Relaxed structures from a DFT study of Sb on Si's site at the Lomer edge dislocation in Si (Fd-3m)

They can include metastable forms and reference structures, such as a clean host or a free molecule. Learned potentials proposed many of the starting structures, and made any amorphous part.

The defect in the dipole's cell (SbSi559, charge +1), relaxed in r2SCAN:
560
Lattice="19.118 -19.3038 -1.9265 19.1181 19.3038 1.9234 0 0 15.3992" pbc="T T T"
Si 19.198 -17.254 -0.001
Si 21.216 -15.873 -0.001
Si 17.388 -15.849 -0.001
Si 19.629 -11.757 -0.003
Si 23.492 -11.757 0.008
Si 15.872 -11.704 0.009
Si 12.12 -11.559 0
Si 17.768 -10.357 0.033
Si 21.569 -10.385 0.033
Si 25.46 -10.372 0.002
Si 10.19 -10.292 0
Si 14.043 -10.296 0.002
Si 8.27 -6.472 -0.001
Si 12.109 -6.471 0
Si 15.817 -6.309 0.009
Si 23.407 -6.167 0.007
Si 27.358 -6.034 -0.001
Si 31.278 -6.034 -0.002
Si 10.189 -5.236 0
Si 6.488 -5.023 -0.001
Si 13.89 -5.018 -0.001
Si 17.534 -4.774 0.016
Si 21.427 -4.768 0.012
Si 25.296 -4.734 -0.002
Si 33.339 -4.739 -0.002
Si 29.318 -4.569 -0.002
Si 9.001 -1.245 -0.001
Si 11.383 -1.242 -0.001
Si 5.411 -0.767 0
Si 14.97 -0.754 0
Si 1.54 -0.712 0
Si 18.847 -0.699 0.001
Si 22.723 -0.66 -0.001
Si 35.903 -0.669 -0.003
Si 26.665 -0.542 -0.002
Si 31.961 -0.545 -0.003
Si 19.521 -6.071 0.163
Si 18.849 -18.596 1.924
Si 17.577 -14.493 1.924
Si 21.397 -14.503 1.924
Si 23.404 -13.151 1.932
Si 19.531 -13.117 1.928
Si 15.817 -13.009 1.934
Si 10.19 -9.012 1.924
Si 14.042 -9.011 1.926
Si 17.771 -8.982 1.931
Si 21.563 -8.953 1.93
Si 25.458 -8.935 1.925
Si 29.317 -8.926 1.923
Si 8.259 -7.746 1.924
Si 12.12 -7.746 1.925
Si 15.883 -7.622 1.931
Si 23.48 -7.568 1.93
Si 27.382 -7.481 1.924
Si 10.191 -3.992 1.925
Si 6.581 -3.722 1.924
Si 13.801 -3.717 1.926
Si 17.372 -3.43 1.945
Si 21.224 -3.409 1.94
Si 25.167 -3.337 1.925
Si 33.464 -3.342 1.923
Si 29.316 -3.108 1.923
Si 8.502 -2.477 1.924
Si 11.878 -2.475 1.924
Si 4.985 -2.099 1.925
Si 15.384 -2.081 1.93
Si 19.195 -2.041 1.926
Si 23.068 -2.003 1.93
Si 35.57 -2.021 1.922
Si 27.062 -1.891 1.923
Si 31.57 -1.895 1.922
Si 7.941 1.893 1.924
Si 12.447 1.9 1.924
Si 3.94 2.017 1.925
Si 16.449 2.027 1.924
Si 20.308 2.06 1.924
Si 24.105 2.102 1.923
Si 34.518 2.096 1.922
Si 27.622 2.479 1.921
Si 30.999 2.476 1.923
Si 10.194 3.112 1.924
Si 6.046 3.338 1.925
Si 14.342 3.346 1.924
Si 18.291 3.442 1.924
Si 22.119 3.465 1.924
Si 25.702 3.725 1.922
Si 32.921 3.718 1.923
Si 29.312 3.993 1.922
Si 8.266 7.48 1.925
Si 12.135 7.484 1.924
Si 16.039 7.572 1.924
Si 19.88 7.565 1.923
Si 23.612 7.625 1.923
Si 27.378 7.747 1.923
Si 10.2 8.928 1.925
Si 14.06 8.936 1.924
Si 17.956 8.958 1.924
Si 21.723 8.986 1.923
Si 25.455 9.011 1.923
Si 23.679 12.994 1.923
Si 16.112 13.137 1.924
Si 19.976 13.109 1.924
Si 18.113 14.498 1.924
Si 21.927 14.488 1.923
Si 19.626 -7.574 1.968
Si 19.198 -17.254 3.849
Si 21.215 -15.872 3.849
Si 17.389 -15.848 3.85
Si 15.888 -11.684 3.85
Si 19.628 -11.743 3.848
Si 23.474 -11.737 3.848
Si 12.122 -11.558 3.849
Si 25.453 -10.371 3.849
Si 10.192 -10.291 3.849
Si 8.271 -6.472 3.849
Si 12.111 -6.471 3.849
Si 27.354 -6.033 3.848
Si 31.277 -6.034 3.848
Si 10.19 -5.237 3.849
Si 6.488 -5.023 3.849
Si 13.892 -5.02 3.85
Si 25.293 -4.736 3.848
Si 33.339 -4.74 3.847
Si 29.316 -4.57 3.847
Si 9.001 -1.245 3.849
Si 11.382 -1.242 3.849
Si 5.411 -0.767 3.85
Si 1.54 -0.712 3.85
Si 35.903 -0.669 3.847
Si 26.665 -0.542 3.848
Si 31.961 -0.545 3.847
Si 7.545 0.544 3.849
Si 16.781 0.675 3.849
Si 20.658 0.718 3.849
Si 34.096 0.764 3.847
Si 28.122 1.247 3.846
Si 30.503 1.243 3.848
Si 10.197 4.572 3.849
Si 14.219 4.743 3.849
Si 18.112 4.812 3.848
Si 21.928 4.82 3.848
Si 25.608 5.027 3.847
Si 29.309 5.238 3.848
Si 12.157 6.037 3.849
Si 16.11 6.17 3.849
Si 19.977 6.199 3.848
Si 23.68 6.314 3.848
Si 27.391 6.474 3.848
Si 31.23 6.471 3.848
Si 17.956 10.348 3.849
Si 21.723 10.321 3.848
Si 25.455 10.294 3.848
Si 14.06 10.371 3.849
Si 16.039 11.735 3.849
Si 19.879 11.742 3.848
Si 23.612 11.682 3.848
Si 12.134 11.822 3.849
Si 22.117 15.843 3.848
Si 18.292 15.867 3.849
Si 20.308 17.249 3.848
Si 21.553 -10.352 3.851
Si 14.046 -10.296 3.85
Si 17.78 -10.326 3.852
Si 15.82 -6.305 3.853
Si 19.528 -6.182 3.868
Si 23.401 -6.162 3.851
Si 17.57 -4.809 3.853
Si 21.399 -4.801 3.851
Si 14.967 -0.751 3.854
Si 18.847 -0.699 3.851
Si 22.726 -0.654 3.853
Si 12.834 0.552 3.85
Si 3.603 0.665 3.85
Si 24.535 0.774 3.85
Si 6.178 4.731 3.853
Si 33.007 5.014 3.851
Si 8.236 6.034 3.85
Si 18.849 -18.597 5.773
Si 17.577 -14.489 5.773
Si 21.396 -14.499 5.773
Si 19.531 -13.112 5.773
Si 23.397 -13.14 5.772
Si 15.824 -12.997 5.773
Si 10.191 -9.011 5.774
Si 14.045 -9.009 5.773
Si 17.779 -8.983 5.773
Si 21.555 -8.954 5.772
Si 25.454 -8.933 5.772
Si 29.315 -8.925 5.772
Si 8.26 -7.747 5.774
Si 12.122 -7.746 5.773
Si 15.889 -7.623 5.773
Si 19.627 -7.566 5.772
Si 23.473 -7.569 5.772
Si 27.379 -7.481 5.772
Si 10.192 -3.992 5.774
Si 6.581 -3.723 5.774
Si 13.801 -3.717 5.773
Si 17.383 -3.448 5.773
Si 21.217 -3.426 5.773
Si 25.165 -3.337 5.772
Si 33.464 -3.343 5.772
Si 29.316 -3.108 5.772
Si 8.503 -2.478 5.773
Si 11.878 -2.475 5.774
Si 4.985 -2.099 5.774
Si 15.394 -2.09 5.773
Si 19.196 -2.047 5.773
Si 23.06 -2.013 5.773
Si 35.569 -2.022 5.772
Si 27.061 -1.891 5.772
Si 31.569 -1.895 5.772
Si 7.942 1.892 5.775
Si 12.444 1.902 5.774
Si 3.939 2.018 5.775
Si 16.449 2.029 5.773
Si 20.308 2.062 5.773
Si 24.107 2.107 5.773
Si 34.519 2.096 5.772
Si 27.622 2.48 5.771
Si 30.998 2.474 5.774
Si 10.193 3.112 5.774
Si 6.047 3.337 5.777
Si 14.341 3.346 5.774
Si 18.291 3.442 5.773
Si 22.119 3.466 5.773
Si 25.704 3.729 5.773
Si 32.92 3.716 5.775
Si 29.312 3.992 5.773
Si 8.262 7.482 5.774
Si 12.133 7.485 5.774
Si 16.038 7.572 5.774
Si 19.879 7.565 5.773
Si 23.612 7.625 5.773
Si 27.379 7.748 5.773
Si 10.197 8.928 5.774
Si 14.059 8.936 5.774
Si 17.956 8.958 5.774
Si 21.723 8.986 5.773
Si 25.455 9.011 5.773
Si 23.679 12.994 5.773
Si 16.112 13.137 5.774
Si 19.976 13.109 5.773
Si 18.112 14.497 5.773
Si 21.927 14.487 5.773
Si 19.198 -17.254 7.697
Si 21.216 -15.872 7.696
Si 17.389 -15.848 7.696
Si 15.888 -11.684 7.697
Si 19.628 -11.743 7.697
Si 23.474 -11.736 7.696
Si 12.122 -11.558 7.698
Si 21.553 -10.352 7.693
Si 25.453 -10.371 7.695
Si 10.192 -10.291 7.698
Si 14.046 -10.295 7.696
Si 17.78 -10.326 7.694
Si 8.271 -6.472 7.699
Si 12.111 -6.471 7.698
Si 15.82 -6.305 7.694
Si 19.528 -6.182 7.677
Si 23.401 -6.161 7.693
Si 27.354 -6.033 7.696
Si 31.277 -6.034 7.697
Si 10.19 -5.237 7.698
Si 6.488 -5.023 7.699
Si 13.892 -5.019 7.697
Si 17.57 -4.81 7.693
Si 21.399 -4.801 7.694
Si 25.293 -4.736 7.696
Si 33.339 -4.74 7.697
Si 29.316 -4.57 7.697
Si 9.001 -1.247 7.698
Si 11.382 -1.242 7.699
Si 5.411 -0.768 7.699
Si 14.967 -0.751 7.692
Si 1.54 -0.712 7.699
Si 18.847 -0.699 7.695
Si 22.725 -0.654 7.692
Si 35.903 -0.669 7.696
Si 26.664 -0.542 7.697
Si 31.961 -0.546 7.697
Si 7.546 0.542 7.699
Si 12.834 0.551 7.697
Si 3.603 0.665 7.699
Si 16.78 0.675 7.697
Si 20.658 0.718 7.696
Si 24.535 0.774 7.695
Si 34.096 0.763 7.696
Si 28.12 1.246 7.696
Si 30.501 1.241 7.698
Si 10.196 4.573 7.699
Si 6.173 4.738 7.699
Si 14.219 4.744 7.699
Si 18.112 4.812 7.698
Si 21.928 4.82 7.698
Si 25.608 5.027 7.698
Si 33.013 5.021 7.697
Si 29.31 5.238 7.697
Si 8.234 6.035 7.699
Si 12.156 6.037 7.699
Si 16.11 6.171 7.699
Si 19.976 6.199 7.698
Si 23.68 6.314 7.698
Si 27.391 6.474 7.698
Si 31.231 6.471 7.697
Si 17.956 10.348 7.699
Si 21.723 10.321 7.698
Si 25.455 10.294 7.698
Si 14.059 10.371 7.699
Si 16.039 11.735 7.699
Si 19.879 11.742 7.698
Si 23.612 11.682 7.698
Si 12.133 11.822 7.699
Si 22.117 15.843 7.698
Si 18.292 15.867 7.698
Si 20.308 17.249 7.698
Si 18.849 -18.596 9.622
Si 17.577 -14.493 9.621
Si 21.397 -14.503 9.621
Si 23.404 -13.152 9.612
Si 19.531 -13.117 9.617
Si 15.817 -13.009 9.612
Si 10.19 -9.012 9.623
Si 14.042 -9.011 9.621
Si 17.771 -8.982 9.615
Si 21.563 -8.953 9.615
Si 25.458 -8.935 9.619
Si 29.317 -8.926 9.621
Si 8.259 -7.746 9.624
Si 12.12 -7.745 9.622
Si 15.883 -7.622 9.615
Si 19.626 -7.574 9.577
Si 23.48 -7.568 9.614
Si 27.382 -7.481 9.621
Si 10.191 -3.992 9.623
Si 6.581 -3.723 9.624
Si 13.801 -3.718 9.621
Si 17.372 -3.43 9.601
Si 21.225 -3.409 9.605
Si 25.167 -3.337 9.619
Si 33.464 -3.343 9.622
Si 29.316 -3.108 9.621
Si 8.502 -2.478 9.623
Si 11.878 -2.476 9.624
Si 4.985 -2.099 9.624
Si 15.385 -2.081 9.616
Si 19.195 -2.042 9.62
Si 23.068 -2.003 9.615
Si 35.57 -2.022 9.621
Si 27.062 -1.891 9.622
Si 31.57 -1.895 9.622
Si 7.942 1.891 9.622
Si 12.447 1.899 9.623
Si 3.939 2.018 9.623
Si 16.449 2.027 9.622
Si 20.308 2.06 9.622
Si 24.105 2.102 9.622
Si 34.519 2.096 9.621
Si 27.622 2.479 9.621
Si 30.998 2.474 9.621
Si 10.194 3.111 9.623
Si 6.047 3.336 9.62
Si 14.342 3.346 9.623
Si 18.291 3.442 9.623
Si 22.119 3.464 9.623
Si 25.701 3.725 9.623
Si 32.92 3.716 9.618
Si 29.312 3.992 9.622
Si 8.262 7.483 9.623
Si 12.133 7.485 9.623
Si 16.038 7.572 9.624
Si 19.879 7.565 9.623
Si 23.612 7.625 9.622
Si 27.379 7.748 9.622
Si 10.197 8.928 9.623
Si 14.059 8.936 9.623
Si 17.956 8.958 9.624
Si 21.723 8.987 9.623
Si 25.455 9.011 9.623
Si 23.68 12.994 9.622
Si 16.112 13.137 9.624
Si 19.976 13.109 9.623
Si 18.112 14.497 9.623
Si 21.927 14.487 9.623
Si 19.521 -6.071 11.382
Si 19.198 -17.254 11.547
Si 21.216 -15.873 11.546
Si 17.388 -15.849 11.546
Si 19.629 -11.757 11.548
Si 23.492 -11.757 11.536
Si 15.872 -11.704 11.538
Si 12.12 -11.559 11.547
Si 17.768 -10.357 11.513
Si 21.569 -10.385 11.511
Si 25.46 -10.372 11.543
Si 10.19 -10.292 11.547
Si 14.043 -10.296 11.544
Si 8.27 -6.472 11.548
Si 12.109 -6.471 11.547
Si 15.817 -6.309 11.538
Si 23.406 -6.167 11.538
Si 27.357 -6.033 11.546
Si 31.278 -6.034 11.547
Si 10.19 -5.236 11.548
Si 6.488 -5.023 11.549
Si 13.89 -5.018 11.548
Si 17.534 -4.774 11.53
Si 21.427 -4.768 11.533
Si 25.296 -4.734 11.546
Si 33.339 -4.739 11.547
Si 29.317 -4.569 11.546
Si 9.001 -1.245 11.548
Si 11.383 -1.242 11.548
Si 5.411 -0.767 11.549
Si 14.97 -0.754 11.546
Si 1.54 -0.712 11.549
Si 18.847 -0.699 11.545
Si 22.723 -0.66 11.546
Si 35.903 -0.669 11.546
Si 26.665 -0.542 11.547
Si 31.961 -0.545 11.547
Si 7.545 0.544 11.548
Si 12.836 0.55 11.548
Si 3.604 0.665 11.548
Si 16.781 0.676 11.547
Si 20.659 0.718 11.547
Si 24.532 0.771 11.548
Si 34.096 0.764 11.546
Si 28.121 1.247 11.546
Si 30.502 1.243 11.547
Si 10.197 4.572 11.548
Si 6.178 4.731 11.544
Si 14.219 4.743 11.548
Si 18.112 4.811 11.548
Si 21.928 4.819 11.548
Si 25.607 5.026 11.547
Si 33.007 5.014 11.543
Si 29.309 5.238 11.546
Si 8.236 6.033 11.547
Si 12.158 6.037 11.548
Si 16.111 6.17 11.548
Si 19.977 6.198 11.548
Si 23.68 6.313 11.547
Si 27.39 6.473 11.547
Si 31.23 6.471 11.545
Si 17.956 10.348 11.548
Si 21.723 10.321 11.548
Si 25.455 10.294 11.547
Si 14.06 10.371 11.548
Si 16.039 11.735 11.549
Si 19.879 11.742 11.548
Si 23.612 11.682 11.547
Si 12.134 11.822 11.548
Si 22.117 15.843 11.548
Si 18.292 15.867 11.548
Si 20.308 17.249 11.548
Si 18.849 -18.596 13.473
Si 17.575 -14.496 13.472
Si 21.399 -14.505 13.472
Si 19.531 -13.123 13.472
Si 23.4 -13.146 13.472
Si 15.822 -13.003 13.473
Si 17.625 -9.099 13.473
Si 21.717 -9.076 13.472
Si 10.181 -9.014 13.473
Si 14.019 -9.016 13.473
Si 25.483 -8.94 13.472
Si 29.326 -8.927 13.472
Si 8.254 -7.745 13.474
Si 12.105 -7.743 13.473
Si 15.845 -7.609 13.473
Sb 19.634 -7.556 13.472
Si 23.521 -7.558 13.472
Si 27.397 -7.479 13.472
Si 10.192 -3.992 13.473
Si 6.582 -3.722 13.474
Si 13.802 -3.718 13.473
Si 17.384 -3.436 13.472
Si 21.212 -3.42 13.472
Si 25.165 -3.338 13.472
Si 33.464 -3.342 13.472
Si 29.316 -3.109 13.472
Si 8.503 -2.478 13.473
Si 11.879 -2.475 13.473
Si 4.985 -2.099 13.474
Si 15.389 -2.087 13.472
Si 19.197 -2.037 13.473
Si 23.06 -2.013 13.472
Si 35.569 -2.021 13.471
Si 27.061 -1.891 13.472
Si 31.569 -1.895 13.472
Si 7.941 1.893 13.473
Si 12.447 1.9 13.473
Si 3.94 2.017 13.473
Si 16.45 2.027 13.473
Si 20.309 2.059 13.473
Si 24.105 2.103 13.473
Si 34.518 2.096 13.471
Si 27.623 2.479 13.471
Si 30.999 2.475 13.472
Si 10.194 3.112 13.473
Si 6.046 3.338 13.472
Si 14.342 3.346 13.473
Si 18.291 3.441 13.473
Si 22.119 3.464 13.473
Si 25.702 3.726 13.472
Si 32.921 3.718 13.471
Si 29.312 3.993 13.472
Si 8.266 7.48 13.472
Si 12.135 7.484 13.473
Si 16.039 7.572 13.473
Si 19.88 7.565 13.473
Si 23.612 7.625 13.472
Si 27.377 7.747 13.472
Si 10.2 8.928 13.473
Si 14.06 8.936 13.473
Si 17.956 8.958 13.473
Si 21.723 8.986 13.472
Si 25.455 9.011 13.472
Si 23.679 12.994 13.472
Si 16.112 13.137 13.473
Si 19.976 13.109 13.473
Si 18.113 14.497 13.473
Si 21.927 14.487 13.473
Si 7.545 0.544 15.398
Si 12.836 0.55 15.398
Si 3.604 0.665 15.399
Si 16.781 0.676 15.398
Si 20.659 0.718 15.398
Si 24.532 0.77 15.397
Si 34.096 0.764 15.396
Si 28.121 1.247 15.396
Si 30.502 1.243 15.397
Si 10.197 4.572 15.398
Si 6.176 4.734 15.398
Si 14.219 4.743 15.398
Si 18.112 4.811 15.398
Si 21.928 4.819 15.398
Si 25.608 5.026 15.397
Si 33.01 5.018 15.396
Si 29.31 5.238 15.397
Si 8.235 6.034 15.398
Si 12.158 6.037 15.398
Si 16.111 6.17 15.398
Si 19.977 6.198 15.398
Si 23.68 6.313 15.397
Si 27.391 6.474 15.397
Si 31.231 6.472 15.396
Si 17.957 10.348 15.398
Si 21.722 10.321 15.397
Si 25.451 10.294 15.397
Si 14.063 10.37 15.398
Si 16.041 11.735 15.398
Si 19.879 11.743 15.398
Si 23.61 11.682 15.397
Si 12.139 11.823 15.398
Si 22.117 15.843 15.398
Si 18.292 15.867 15.398
Si 20.308 17.249 15.397
